Relaxed point defects in TaLiCu2O4 (C2/c)

Each is one defect in a periodic cell, named by the atoms that it adds and removes. Nearby atoms may have rearranged, and its site needn't be the most stable one. Unless it was free, the lattice is the bulk crystal's, which may come from another functional.

One O vacancy (Cu20Li10O39Ta10, charge +2), loosely relaxed in r2SCAN:
79
Lattice="-7.647 -3.08 4.9558 2.9039 -3.08 10.0118 -6.0659 9.24 -0.0334" pbc="T T T"
Li -6.498 6.906 1.237
Cu -3.47 2.326 1.261
O -1.702 2.217 1.703
O -1.677 -0.67 1.839
O -5.947 3.73 3.131
O -5.94 0.776 3.25
O -6.038 6.935 3.259
Cu -4.148 3.812 3.62
Cu -4.198 0.67 3.729
Ta -7.19 2.099 3.67
Li -1.441 2.178 3.708
Li -7.298 5.384 3.689
Cu -4.287 6.916 3.677
Ta -1.247 -0.999 3.754
Cu -10.305 6.872 3.782
O -8.534 0.84 4.093
O -2.354 3.851 4.125
O -8.557 6.93 4.238
O -2.467 0.631 4.34
O -8.484 3.734 4.299
O -6.731 2.389 5.603
O -12.831 5.497 5.614
O -0.708 -0.674 5.667
O -6.775 -0.764 5.86
O -6.708 5.296 5.875
Li -8.303 0.697 5.992
Cu -4.953 2.399 6.073
Ta -1.902 0.964 6.25
Ta -7.987 3.984 6.179
Li -1.948 -2.336 6.286
Ta -8.002 -2.141 6.251
Cu -5.006 -0.613 6.251
Cu -11.063 2.304 6.252
Cu -11.102 5.34 6.276
Cu -4.95 5.468 6.281
O -3.22 2.275 6.601
O -9.274 2.287 6.749
O -9.331 5.179 6.733
O -3.249 -0.625 6.821
O -3.188 5.526 6.817
Cu -5.335 1.185 8.086
O -7.545 3.418 8.12
O -7.584 -2.451 8.161
O -1.5 0.699 8.173
O -1.465 -2.224 8.312
Ta -2.776 -0.938 8.74
Cu 0.265 0.748 8.686
Ta -9.211 2.425 8.711
Cu -5.819 3.588 8.734
Li -8.857 5.538 8.726
Cu -5.841 -2.419 8.759
Cu 0.303 -2.319 8.757
Li -2.629 2.335 8.785
Ta -2.809 5.179 8.755
O -4.077 -2.223 9.155
O -4.075 3.874 9.173
O -4.019 0.679 9.316
O -10.231 3.892 9.314
O 2.048 -2.422 9.372
O -8.402 2.462 10.515
O -2.253 -3.889 10.734
O -8.293 -0.813 10.687
O -2.302 -0.655 10.66
O -2.267 2.274 10.833
Cu -6.607 -3.78 11.229
Cu -0.499 -3.808 11.215
Li -3.578 -2.294 11.185
Cu -6.559 -0.783 11.227
Li -9.532 0.751 11.177
Ta -3.575 0.973 11.219
Cu -6.664 2.393 11.164
Ta -9.549 4.095 11.347
O -4.912 2.221 11.64
O -4.843 -3.919 11.683
O -4.81 -0.667 11.796
O -9.14 3.786 13.205
O -9.09 0.879 13.283
Cu -7.328 0.727 13.707
Li -4.407 -3.825 13.759

One O vacancy (Cu20Li10O39Ta10, charge +1, atomic moments summing to 0.6 μB), loosely relaxed in r2SCAN:
79
Lattice="-7.647 -3.08 4.9558 2.9039 -3.08 10.0118 -6.0659 9.24 -0.0334" pbc="T T T"
Cu -3.468 2.338 1.247
Li -6.449 6.912 1.239
O -1.696 2.249 1.679
O -1.663 -0.659 1.834
O -5.92 3.718 3.109
O -5.95 0.801 3.235
O -5.962 6.978 3.267
Cu -4.109 3.792 3.567
Cu -4.192 0.674 3.682
Ta -7.204 2.126 3.667
Li -1.351 2.174 3.726
Li -7.264 5.403 3.678
Cu -4.201 6.841 3.682
Ta -1.197 -0.982 3.751
Cu -10.315 6.893 3.797
O -8.541 0.853 4.081
O -2.327 3.834 4.114
O -8.542 6.963 4.175
O -2.463 0.643 4.322
O -8.477 3.756 4.27
O -6.765 2.396 5.61
O -12.846 5.505 5.606
O -0.717 -0.668 5.667
O -6.777 -0.782 5.797
O -6.709 5.344 5.794
Li -8.198 0.73 6.004
Ta -8.027 -2.123 6.217
Cu -5.012 -0.648 6.219
Ta -1.97 0.967 6.247
Cu -11.002 2.267 6.23
Ta -7.975 4.031 6.173
Cu -11.099 5.387 6.199
Cu -4.96 5.515 6.249
Li -1.974 -2.316 6.253
Cu 1.02 -0.766 6.283
Cu -5.079 2.244 6.364
O -9.339 5.239 6.637
O -3.275 2.247 6.683
O -3.259 -0.65 6.798
O -9.214 2.312 6.779
O -3.207 5.508 6.819
O -7.593 -2.403 8.144
O -7.56 3.711 8.126
O -1.505 0.667 8.16
O -1.489 -2.225 8.292
Cu 0.286 -2.305 8.717
Ta -2.812 -0.944 8.721
Cu 0.247 0.7 8.726
Ta -8.958 2.288 8.731
Li -2.707 2.31 8.74
Cu -5.816 3.617 8.729
Ta -2.807 5.177 8.747
Li -8.802 5.468 8.693
Cu -5.857 -2.321 8.752
Cu -5.953 1.044 8.843
O -4.088 -2.251 9.16
O -4.066 3.873 9.183
O 2.027 -2.421 9.348
O -4.055 0.672 9.298
O -10.108 3.749 9.282
O -2.301 -0.677 10.638
O -8.377 2.434 10.636
O -8.326 -0.832 10.737
O -2.248 -3.891 10.763
O -2.216 2.246 10.804
Cu -6.547 -0.62 11.084
Cu -6.589 2.251 11.085
Cu -0.497 -3.745 11.236
Li -3.586 -2.305 11.18
Li -9.582 0.749 11.202
Ta -3.539 0.968 11.192
Ta -9.551 4.069 11.304
O -4.855 -3.942 11.645
O -4.845 2.249 11.644
O -4.824 -0.64 11.783
O -9.145 3.784 13.18
O -9.097 0.867 13.282
Li -4.384 -3.813 13.732
Cu -7.33 0.754 13.705

One Ta vacancy (Cu20Li10O40Ta9, charge -5), loosely relaxed in r2SCAN:
79
Lattice="-7.647 -3.08 4.9558 2.9039 -3.08 10.0118 -6.0659 9.24 -0.0334" pbc="T T T"
Li -6.502 6.888 1.219
Cu -3.483 2.814 1.477
O -1.82 -0.856 1.849
O -5.754 0.886 2.82
O -6.002 3.641 3.22
O -5.994 6.922 3.233
Cu -4.091 0.813 3.537
Ta -1.124 -0.87 3.578
Cu -10.249 6.926 3.643
Li -7.362 5.466 3.742
Cu -4.235 6.773 3.667
Ta -6.989 1.822 3.907
Cu -4.316 3.778 3.939
O -8.529 7.046 4.215
O -2.425 0.721 4.306
O -8.51 3.702 4.317
O -2.63 3.914 4.579
O -6.483 0.131 5.126
O -12.7 5.297 5.591
O -0.788 -0.699 5.719
O -6.679 2.62 5.7
O -6.739 5.408 5.779
Cu -4.919 -0.257 5.955
Li -2.004 -2.257 6.144
Cu -11.159 2.44 6.123
Cu 0.992 -0.845 6.207
Li -8.028 0.338 6.155
Ta -1.936 0.942 6.217
Ta -8.047 4.088 6.193
Cu -4.97 5.416 6.249
Cu -11.038 5.358 6.27
Cu -4.98 2.425 6.354
O -9.427 2.633 6.679
O -9.275 5.459 6.716
O -3.229 2.212 6.753
O -3.21 5.419 6.823
O -3.308 -0.621 6.854
O -9.545 0.124 7.206
O -7.608 3.643 8.079
O -1.524 0.679 8.178
O -7.547 -2.478 8.331
O -1.419 -2.2 8.329
O -7.478 0.821 8.294
Ta -9.078 1.817 8.457
Cu 0.37 -2.335 8.636
Li -8.643 -0.933 8.573
Ta -2.747 -0.952 8.743
Cu -5.864 3.701 8.713
Li -8.822 5.315 8.684
Cu -5.822 -2.391 8.827
Cu -5.765 0.815 8.801
Li -2.726 2.371 8.77
Ta -2.837 5.278 8.908
O 2.092 -2.425 9.158
O -4.042 -2.249 9.189
O -10.136 3.571 9.176
O -4.101 3.879 9.219
O -4.044 0.617 9.375
O -8.385 2.309 10.465
O -2.309 -4.032 10.647
O -2.204 -0.598 10.615
O -8.26 -0.868 10.823
O -2.376 2.194 10.877
Cu -0.565 -4.014 11.148
Li -3.637 -2.477 11.148
Cu -6.658 2.288 11.094
Ta -9.603 3.835 11.119
Cu -6.515 -0.804 11.34
Li -9.579 0.785 11.325
Ta -3.636 0.841 11.332
O -4.867 -4.077 11.498
O -4.94 2.144 11.703
O -4.765 -0.779 11.897
O -9.086 3.707 13.052
O -9.138 0.841 13.252
Li -4.391 -4.049 13.747
Cu -7.42 -2.222 13.653
Cu -7.381 0.678 13.748
O -5.678 -2.239 14.072

One interstitial O atom (Cu20Li10O41Ta10, charge -2), loosely relaxed in r2SCAN:
81
Lattice="-7.647 -3.08 4.9558 2.9039 -3.08 10.0118 -6.0659 9.24 -0.0334" pbc="T T T"
Li -6.478 6.9 1.197
Cu -3.407 2.478 1.271
Cu -3.412 5.237 1.263
O -1.646 2.207 1.676
O -1.65 -0.673 1.81
O -5.873 3.724 3.124
O -5.928 0.844 3.259
O -5.953 6.988 3.294
Cu -4.159 0.745 3.643
Cu -4.111 3.788 3.643
Ta -1.213 -0.979 3.732
Ta -7.248 2.144 3.723
Cu -10.347 6.862 3.692
Cu -4.187 6.853 3.709
Li -7.169 5.354 3.793
O -8.362 3.791 4.044
O -8.537 0.827 4.132
O -8.584 6.994 4.117
O -2.386 3.896 4.204
O -2.433 0.669 4.295
O -10.32 3.934 5.45
O -6.866 2.449 5.634
O -12.833 5.506 5.576
O -6.72 -0.784 5.725
O -0.732 -0.672 5.66
O -6.933 5.244 5.756
Ta -8.473 4.029 6.103
Ta -7.951 -2.118 6.217
Cu -4.962 -0.907 6.239
Li -8.003 0.765 6.206
Ta -1.991 0.964 6.237
Cu -5.111 2.472 6.23
Li -2.032 3.841 6.211
Li -1.869 -2.388 6.322
Cu 1.001 -0.696 6.293
Cu -5.173 5.331 6.29
Cu -11.075 5.622 6.327
O -3.331 2.228 6.612
O -3.22 -0.666 6.818
O -3.361 5.535 6.809
O -9.257 2.21 6.866
O -9.262 5.589 6.924
O -7.557 -2.437 8.145
O -1.499 0.7 8.148
O -7.651 3.722 8.069
O -7.456 0.717 8.311
O -1.397 -2.166 8.38
Cu -5.761 -2.382 8.635
Cu -5.867 3.835 8.564
Cu 0.353 -2.308 8.749
Ta -2.786 -0.962 8.737
Li -8.811 -0.781 8.705
Ta -8.675 2.085 8.747
Li -2.766 2.322 8.732
Ta -2.776 5.193 8.718
Li -8.694 5.405 8.735
Cu -5.712 0.659 8.761
Cu 0.247 0.735 8.755
O -4.116 3.931 9.118
O -4.043 -2.245 9.258
O -3.968 0.676 9.306
O -10.104 3.675 9.279
O 2.07 -2.389 9.356
O -2.248 -0.652 10.646
O -2.277 2.309 10.728
O -8.357 2.417 10.688
O -2.272 -3.957 10.812
O -8.318 -0.851 10.777
Ta -9.698 4.032 11.168
Cu -0.512 -3.813 11.27
Li -3.541 -2.303 11.253
Cu -6.558 -0.655 11.263
Ta -3.472 0.966 11.259
Cu -6.621 2.245 11.332
O -4.815 2.224 11.646
O -4.876 -3.878 11.668
O -4.767 -0.669 11.773
O -9.154 0.858 13.132
O -9.187 3.735 13.09
Cu -7.293 0.8 13.435
Li -4.334 -3.815 13.717

One interstitial O atom (Cu20Li10O41Ta10, charge -1, atomic moments summing to 1 μB), loosely relaxed in r2SCAN:
81
Lattice="-7.647 -3.08 4.9558 2.9039 -3.08 10.0118 -6.0659 9.24 -0.0334" pbc="T T T"
Cu -3.407 5.309 1.21
Li -6.492 6.902 1.194
Cu -3.429 2.48 1.28
O -1.667 2.233 1.682
O -1.653 -0.676 1.817
O -5.901 3.725 3.122
O -5.909 0.816 3.262
O -5.954 6.973 3.299
Cu -4.142 0.714 3.649
Ta -1.202 -0.987 3.745
Ta -7.214 2.111 3.733
Cu -4.146 3.796 3.663
Cu -4.194 6.834 3.723
Cu -10.327 6.906 3.655
Li -7.171 5.348 3.777
O -8.525 0.815 4.134
O -8.384 3.748 4.075
O -8.576 6.986 4.126
O -2.408 3.908 4.173
O -2.416 0.668 4.301
O -10.34 4.12 5.375
O -6.842 2.443 5.636
O -12.824 5.506 5.588
O -0.725 -0.68 5.669
O -6.717 -0.833 5.762
O -6.913 5.248 5.764
Ta -8.42 4.057 6.103
Ta -8.017 -2.124 6.204
Cu -4.961 -0.8 6.225
Li -8.01 0.767 6.209
Ta -1.977 0.967 6.24
Cu -5.094 2.445 6.238
Li -2.037 3.844 6.201
Li -1.872 -2.365 6.338
Cu 1.005 -0.713 6.307
Cu -5.142 5.339 6.284
Cu -11.08 5.58 6.403
O -3.315 2.228 6.614
O -3.223 -0.66 6.817
O -9.272 2.279 6.816
O -3.338 5.519 6.819
O -9.272 5.56 6.955
O -7.547 -2.446 8.126
O -7.63 3.725 8.059
O -1.494 0.69 8.153
O -7.475 0.747 8.289
O -1.407 -2.176 8.373
Cu -5.851 3.823 8.577
Cu -5.794 -2.377 8.698
Cu 0.351 -2.316 8.726
Ta -2.779 -0.957 8.745
Li -8.813 -0.768 8.701
Cu -5.723 0.69 8.721
Ta -8.708 2.102 8.718
Li -2.77 2.317 8.735
Ta -2.747 5.181 8.732
Cu 0.257 0.718 8.756
Li -8.666 5.401 8.759
O -4.101 3.934 9.128
O -4.062 -2.228 9.24
O 2.07 -2.403 9.343
O -3.986 0.679 9.301
O -10.106 3.682 9.278
O -2.264 -0.65 10.65
O -2.286 2.292 10.747
O -8.357 2.409 10.661
O -2.274 -3.961 10.81
O -8.305 -0.843 10.776
Li -3.549 -2.32 11.246
Cu -6.546 -0.692 11.246
Ta -3.506 0.963 11.249
Ta -9.698 4.025 11.171
Cu -0.517 -3.83 11.282
Cu -6.625 2.296 11.287
O -4.843 2.224 11.65
O -4.872 -3.886 11.669
O -4.776 -0.683 11.786
O -9.141 0.825 13.143
O -9.172 3.723 13.092
Cu -7.291 0.707 13.465
Li -4.32 -3.844 13.722

One interstitial Ta atom (Cu20Li10O40Ta11, charge +5), loosely relaxed in r2SCAN:
81
Lattice="-7.647 -3.08 4.9558 2.9039 -3.08 10.0118 -6.0659 9.24 -0.0334" pbc="T T T"
Ta -0.377 0.714 1.248
Cu -3.488 2.299 1.19
Li -6.479 6.885 1.205
O -1.661 2.339 1.603
O -1.749 -0.584 1.793
O -5.997 3.739 3.095
O -6.014 0.842 3.24
O -6.006 7.049 3.254
Ta -7.205 2.234 3.527
Cu -4.228 3.865 3.646
Li -7.322 5.432 3.648
Cu -4.247 0.665 3.666
Cu -10.408 6.927 3.7
Cu -4.234 6.923 3.664
Ta -1.277 -0.974 3.763
Li -1.352 2.279 3.762
O -2.467 3.978 4.109
O -8.638 6.978 4.114
O -8.571 0.874 4.249
O -2.503 0.677 4.289
O -8.536 3.71 4.264
O -6.834 2.301 5.625
O -12.865 5.492 5.565
O -0.802 -0.669 5.661
O -6.774 5.32 5.692
O -6.83 -0.735 5.803
Cu -5.002 2.773 5.915
Cu -4.976 -1.123 5.995
Cu -5.008 5.414 6.088
Li -1.97 -2.307 6.232
Ta -8.084 0.744 6.178
Ta -1.974 0.981 6.202
Cu -11.076 2.361 6.17
Li -1.995 3.832 6.245
Ta -8.088 4.11 6.166
Cu -11.13 5.447 6.186
Cu 0.937 -0.688 6.274
O -3.35 2.238 6.588
O -9.378 5.341 6.636
O -9.289 2.301 6.714
O -3.289 5.503 6.738
O -3.368 -0.569 6.836
Li -4.474 0.931 7.413
O -7.62 -2.405 8.109
O -1.552 0.699 8.132
O -7.55 0.882 8.088
O -7.611 3.715 8.076
O -1.492 -2.27 8.228
Ta -2.865 5.193 8.627
Cu -5.865 -2.368 8.692
Cu 0.264 -2.31 8.713
Ta -2.746 -0.984 8.715
Cu 0.21 0.789 8.707
Cu -5.876 3.757 8.716
Li -8.872 5.435 8.674
Li -2.627 2.384 8.771
Ta -8.853 2.252 8.864
O -4.103 -2.209 9.111
O -4.112 3.903 9.139
Cu -6.047 0.889 9.24
O -10.123 3.737 9.228
O -4.122 0.716 9.263
O 1.994 -2.409 9.352
O -2.345 -0.64 10.63
O -8.385 -0.77 10.676
O -8.395 2.424 10.707
O -2.339 -3.892 10.759
O -2.282 2.284 10.771
Li -3.624 -2.301 11.143
Ta -3.583 1.011 11.128
Cu -0.596 -3.728 11.22
Cu -6.645 -0.712 11.181
Ta -9.724 4.121 11.212
Cu -6.64 2.347 11.263
O -4.949 -3.843 11.657
O -4.889 -0.668 11.73
O -4.875 2.264 11.67
O -9.248 3.8 13.101
O -9.141 0.889 13.241
Li -4.438 -3.855 13.63
Cu -7.387 0.706 13.692

One interstitial Ta atom (Cu20Li10O40Ta11, charge +4, atomic moments summing to 0.8 μB), loosely relaxed in r2SCAN:
81
Lattice="-7.647 -3.08 4.9558 2.9039 -3.08 10.0118 -6.0659 9.24 -0.0334" pbc="T T T"
Li -6.479 6.922 1.208
Cu -3.582 2.331 1.268
O -1.783 2.333 1.635
O -1.744 -0.613 1.797
O -6.01 3.75 3.094
O -6.007 0.834 3.228
O -6.005 7.05 3.258
Ta -7.188 2.225 3.564
Cu -4.244 3.841 3.649
Ta -1.278 -0.956 3.726
Cu -4.242 0.665 3.677
Li -7.307 5.446 3.667
Cu -10.38 6.91 3.691
Cu -4.24 6.925 3.663
Li -1.356 2.284 3.769
O -2.491 3.957 4.132
O -8.615 6.984 4.13
O -8.558 0.855 4.249
O -2.502 0.682 4.313
O -8.541 3.707 4.259
O -6.833 2.316 5.623
O -12.884 5.525 5.561
O -6.718 -0.771 5.726
O -0.781 -0.65 5.651
O -6.77 5.296 5.705
Cu -4.879 -1.041 5.895
Cu -4.997 2.732 5.921
Cu -5.004 5.394 6.114
Li -1.953 -2.312 6.223
Ta -8.071 -2.228 6.197
Ta -8.056 0.65 6.181
Ta -1.942 0.979 6.216
Cu -11.077 2.314 6.161
Li -2.016 3.845 6.25
Ta -8.107 4.088 6.161
Cu -11.14 5.493 6.157
Cu 0.954 -0.676 6.265
O -3.336 2.23 6.596
O -9.391 5.333 6.628
O -9.289 2.3 6.709
O -3.324 -0.567 6.843
O -3.282 5.512 6.755
Li -4.454 0.935 7.429
O -7.632 -2.373 8.103
O -7.576 0.842 8.102
O -7.609 3.705 8.07
O -1.496 -2.282 8.231
O -1.548 0.699 8.16
Cu -5.881 -2.355 8.697
Cu 0.263 -2.312 8.707
Ta -2.746 -0.995 8.723
Cu 0.216 0.798 8.731
Cu -5.868 3.758 8.694
Ta -2.852 5.212 8.676
Li -8.878 5.425 8.667
Ta -8.89 2.235 8.815
Li -2.605 2.403 8.785
O -4.113 -2.213 9.1
O -4.11 3.908 9.135
Cu -6.064 0.826 9.231
O -10.132 3.737 9.214
O 1.998 -2.373 9.322
O -4.145 0.702 9.266
O -2.4 -0.652 10.641
O -2.334 -3.897 10.743
O -8.379 -0.749 10.693
O -8.391 2.424 10.656
O -2.293 2.266 10.775
Li -3.647 -2.312 11.14
Ta -3.622 1.016 11.134
Cu -0.589 -3.725 11.219
Cu -6.644 -0.71 11.208
Cu -6.648 2.356 11.246
Ta -9.71 4.106 11.202
O -4.933 -3.853 11.648
O -4.889 2.286 11.682
O -4.896 -0.665 11.763
O -9.215 3.791 13.076
O -9.142 0.892 13.25
Li -4.391 -3.863 13.62
Cu -7.388 0.72 13.691

O in place of one Li atom (Cu20Li9O41Ta10, charge -1), loosely relaxed in r2SCAN:
80
Lattice="-7.647 -3.08 4.9558 2.9039 -3.08 10.0118 -6.0659 9.24 -0.0334" pbc="T T T"
Li -6.474 6.959 1.22
Cu -3.54 2.252 1.283
O -1.804 2.097 1.692
O -1.613 -0.612 1.813
O -6.04 3.796 3.115
O -5.953 0.886 3.228
O -5.961 6.998 3.275
Cu -4.184 0.757 3.644
Cu -10.294 6.806 3.645
Ta -1.202 -0.955 3.721
Li -1.244 2.352 3.75
Li -7.242 5.411 3.723
Cu -4.202 6.901 3.709
Ta -7.262 2.123 3.752
Cu -4.314 3.833 3.751
O -8.546 6.975 4.113
O -2.552 3.894 4.177
O -2.466 0.664 4.323
O -8.556 3.761 4.282
O -6.426 -1.031 5.263
O -6.74 2.552 5.596
O -12.872 5.514 5.622
O -0.715 -0.651 5.652
Cu -4.67 -1.095 5.824
O -6.782 5.379 5.776
Ta -1.992 0.965 6.246
Cu -11.108 2.41 6.173
Cu -5.022 2.51 6.219
Ta -8.068 4.054 6.202
Cu -5.016 5.449 6.212
Cu -11.113 5.477 6.196
Li -1.9 -2.314 6.271
Ta -7.956 -1.999 6.266
O -6.875 -0.341 6.558
O -9.347 5.375 6.641
O -3.288 2.25 6.678
O -3.173 -0.705 6.808
O -9.38 2.507 6.773
O -3.283 5.525 6.825
O -7.599 3.745 8.12
O -7.569 -2.42 8.18
O -1.534 0.681 8.179
O -1.455 -2.254 8.34
O -7.584 0.861 8.511
Ta -8.923 2.114 8.646
Ta -2.762 -0.962 8.747
Cu 0.216 0.72 8.736
Li -2.77 2.346 8.747
Cu -5.86 3.802 8.725
Ta -2.838 5.241 8.749
Li -8.833 5.402 8.69
Cu -5.831 -2.394 8.773
Cu 0.3 -2.345 8.8
Cu -5.827 0.736 8.87
O -4.066 -2.247 9.161
O -4.103 3.921 9.183
O -4.04 0.663 9.282
O -10.113 3.769 9.276
O 2.052 -2.358 9.363
O -8.426 2.425 10.616
O -2.346 -0.65 10.666
O -2.235 -3.89 10.789
O -8.346 -0.823 10.795
O -2.312 2.251 10.793
Cu -6.614 -3.787 11.181
Cu -0.466 -3.727 11.225
Li -3.587 -2.286 11.235
Cu -6.579 -0.678 11.196
Li -9.624 0.782 11.21
Ta -3.643 0.988 11.219
Cu -6.677 2.348 11.213
Ta -9.584 4.05 11.189
O -4.854 -3.91 11.618
O -4.909 2.306 11.658
O -4.843 -0.632 11.806
O -9.146 3.72 13.086
O -9.162 0.874 13.288
Li -4.533 -3.801 13.586
Cu -7.393 0.774 13.699
O -5.668 -2.241 14.039

O in place of one Li atom (Cu20Li9O41Ta10, charge -3), loosely relaxed in r2SCAN:
80
Lattice="-7.647 -3.08 4.9558 2.9039 -3.08 10.0118 -6.0659 9.24 -0.0334" pbc="T T T"
Cu -3.376 2.343 1.223
Li -6.426 6.884 1.242
O -1.629 -0.702 1.828
O -1.7 2.195 1.866
O -6.011 3.766 3.163
O -6.085 0.918 3.299
O -5.943 6.974 3.31
Ta -7.69 2.038 3.721
Cu -4.175 6.849 3.733
Ta -1.192 -0.975 3.753
Cu -4.326 0.851 3.816
Cu -4.284 3.75 3.801
Li -7.19 5.373 3.768
Cu -10.291 6.681 3.79
Li -6.971 -0.711 3.902
O -2.504 3.903 4.21
O -8.525 6.954 4.16
O -8.431 0.414 4.339
O -2.533 0.586 4.336
O -8.466 3.945 4.388
O -6.837 2.477 5.558
O -0.709 -0.672 5.664
O -12.812 5.424 5.682
O -6.601 -1.021 5.845
O -6.672 5.416 5.864
Cu -5.072 2.32 6.082
Ta -8.063 -2.081 6.236
Cu -4.875 -0.857 6.231
Ta -1.984 0.944 6.25
Cu -11.06 2.434 6.249
Cu -11.018 5.366 6.157
Li -1.946 -2.34 6.284
Ta -7.911 4.045 6.268
Cu -4.923 5.476 6.303
O -3.327 2.198 6.651
O -9.265 5.332 6.684
O -3.166 -0.737 6.824
O -9.327 2.533 6.841
O -3.187 5.495 6.88
O -1.462 0.607 8.134
O -7.571 -2.452 8.167
O -7.516 3.719 8.212
O -1.446 -2.311 8.342
O -7.497 0.828 8.431
Li -8.8 -0.763 8.727
Ta -8.831 2.081 8.678
Li -8.86 5.395 8.705
Cu -5.844 -2.281 8.848
Cu 0.325 -2.281 8.825
Ta -2.711 -0.978 8.772
Cu 0.312 0.405 8.828
Li -2.752 2.286 8.785
Cu -5.78 3.828 8.808
Ta -2.648 5.173 8.821
Cu -5.749 0.604 8.852
O -4.038 -2.247 9.175
O -4.007 3.915 9.193
O -3.955 0.651 9.302
O -10.081 3.739 9.309
O 2.068 -2.491 9.407
O -8.369 2.412 10.644
O -8.343 -0.889 10.685
O -2.207 -0.665 10.661
O -2.243 2.225 10.809
O -2.232 -3.92 10.851
Cu -6.496 -0.855 11.044
Cu -6.617 -3.752 11.245
Cu -0.451 -3.821 11.196
Li -9.61 0.756 11.209
Cu -6.619 2.353 11.239
Ta -9.613 4.03 11.227
Ta -3.548 0.91 11.304
Li -3.453 -2.284 11.357
O -4.851 -3.932 11.617
O -4.67 -0.729 11.659
O -4.852 2.234 11.662
O -6.658 -0.86 13.086
O -9.133 0.749 13.19
O -9.132 3.757 13.171
Cu -7.372 0.909 13.766

O in place of one Li atom (Cu20Li9O41Ta10, charge -2, atomic moments summing to 1 μB), loosely relaxed in r2SCAN:
80
Lattice="-7.647 -3.08 4.9558 2.9039 -3.08 10.0118 -6.0659 9.24 -0.0334" pbc="T T T"
Li -6.425 6.894 1.243
Cu -3.421 2.335 1.282
O -1.623 -0.706 1.827
O -1.721 2.176 1.835
O -5.996 3.756 3.167
O -6.067 0.909 3.323
O -5.938 6.981 3.312
Ta -7.625 2.033 3.74
Cu -4.17 6.854 3.734
Ta -1.194 -0.976 3.754
Cu -4.303 0.839 3.826
Cu -4.271 3.757 3.799
Li -7.182 5.379 3.772
Cu -10.288 6.708 3.77
Li -6.989 -0.739 3.888
O -2.495 3.899 4.203
O -8.525 6.954 4.158
O -2.516 0.596 4.346
O -8.449 3.906 4.345
O -8.435 0.436 4.359
O -6.807 2.485 5.561
O -12.816 5.435 5.65
O -0.699 -0.673 5.668
O -6.609 -1.008 5.835
O -6.691 5.413 5.857
Cu -5.049 2.334 6.111
Ta -8.049 -2.085 6.242
Cu -4.882 -0.833 6.223
Cu -11.034 5.384 6.157
Li -1.949 -2.335 6.279
Ta -1.963 0.95 6.255
Cu -11.064 2.437 6.266
Ta -7.932 4.044 6.255
Cu -4.935 5.476 6.271
O -3.302 2.202 6.673
O -9.28 5.335 6.661
O -3.17 -0.724 6.826
O -9.323 2.527 6.826
O -3.202 5.492 6.86
O -1.445 0.596 8.149
O -7.573 -2.441 8.167
O -7.525 3.729 8.19
O -1.446 -2.279 8.363
O -7.497 0.829 8.421
Li -8.804 -0.76 8.72
Ta -8.829 2.081 8.672
Li -8.861 5.387 8.706
Cu -5.849 -2.304 8.837
Cu 0.313 -2.348 8.811
Ta -2.758 -0.976 8.766
Cu -5.75 0.623 8.84
Li -2.742 2.29 8.78
Cu -5.8 3.804 8.813
Ta -2.704 5.175 8.795
Cu 0.331 0.441 8.861
O -4.054 -2.266 9.183
O -4.029 3.899 9.194
O -3.962 0.65 9.313
O -10.075 3.741 9.304
O 2.053 -2.471 9.396
O -8.363 2.413 10.636
O -8.33 -0.874 10.702
O -2.221 -0.664 10.657
O -2.229 -3.913 10.85
O -2.241 2.235 10.812
Cu -6.5 -0.8 11.078
Cu -6.597 -3.798 11.203
Cu -0.449 -3.842 11.205
Li -9.605 0.761 11.21
Cu -6.612 2.362 11.228
Ta -9.599 4.03 11.222
Ta -3.536 0.925 11.31
Li -3.463 -2.29 11.359
O -4.844 -3.933 11.632
O -4.694 -0.709 11.708
O -4.848 2.235 11.663
O -6.71 -0.96 13.133
O -9.119 0.791 13.219
O -9.129 3.74 13.16
Cu -7.332 0.883 13.716

O in place of one Cu atom (Cu19Li10O41Ta10, charge -1), loosely relaxed in r2SCAN:
80
Lattice="-7.647 -3.08 4.9558 2.9039 -3.08 10.0118 -6.0659 9.24 -0.0334" pbc="T T T"
Cu -3.439 2.355 1.219
Cu -3.416 5.352 1.228
Li -6.49 6.922 1.209
O -1.679 2.242 1.624
O -1.669 -0.715 1.787
O -5.994 3.735 3.12
O -5.979 0.8 3.227
O -5.95 6.974 3.264
Cu -10.3 6.956 3.645
Ta -1.137 -0.935 3.717
Cu -4.226 0.656 3.67
Ta -7.224 2.115 3.719
Cu -4.245 3.822 3.707
Li -7.272 5.421 3.71
Cu -4.187 6.85 3.695
O -8.545 0.843 4.133
O -8.554 7.03 4.125
O -2.481 3.894 4.155
O -2.509 0.665 4.317
O -8.521 3.742 4.256
O -6.788 2.407 5.624
O -12.811 5.502 5.611
O -6.739 -0.789 5.749
O -0.751 -0.663 5.671
O -6.767 5.311 5.754
Li -2.031 -2.32 6.186
Li -8.051 0.74 6.176
Ta -2.042 0.961 6.191
Ta -8.117 4.066 6.184
Cu -5.002 5.437 6.21
Ta -7.971 -2.125 6.262
Cu 0.974 -0.776 6.317
Cu -4.989 -0.743 6.277
Cu -5.075 2.353 6.299
Li -1.998 3.845 6.257
O -9.384 5.328 6.618
O -3.3 2.266 6.697
O -9.316 2.399 6.763
O -3.253 5.495 6.822
Cu -11.284 5.837 6.769
O -3.235 -0.656 6.865
O -7.723 -2.399 8.144
O -7.579 3.738 8.106
O -1.389 -2.279 8.248
O -1.492 0.695 8.153
O -7.521 0.826 8.268
O -5.283 -2.405 8.495
Cu 0.371 -2.325 8.681
Ta -2.588 -0.921 8.739
Li -8.808 -0.776 8.677
Cu -5.744 0.716 8.663
Ta -8.823 2.103 8.688
Li -2.765 2.347 8.729
Cu -5.818 3.769 8.69
Li -8.745 5.376 8.686
Cu 0.249 0.74 8.756
Ta -2.754 5.219 8.771
O -3.934 -2.263 9.067
O -4.059 3.915 9.169
O 2.074 -2.41 9.346
O -4.013 0.622 9.297
O -10.093 3.725 9.258
O -8.379 2.402 10.615
O -2.3 -0.695 10.687
O -2.279 -3.925 10.778
O -8.36 -0.844 10.784
O -2.275 2.207 10.789
Cu -0.514 -3.86 11.237
Li -3.613 -2.328 11.221
Ta -3.614 0.951 11.209
Cu -6.648 2.341 11.25
Ta -9.66 4.036 11.181
Cu -6.618 -0.665 11.283
O -4.887 -3.914 11.639
O -4.874 2.261 11.665
O -4.841 -0.667 11.797
O -9.147 3.748 13.095
O -9.115 0.841 13.257
Cu -7.338 0.693 13.605
Li -4.361 -3.851 13.744
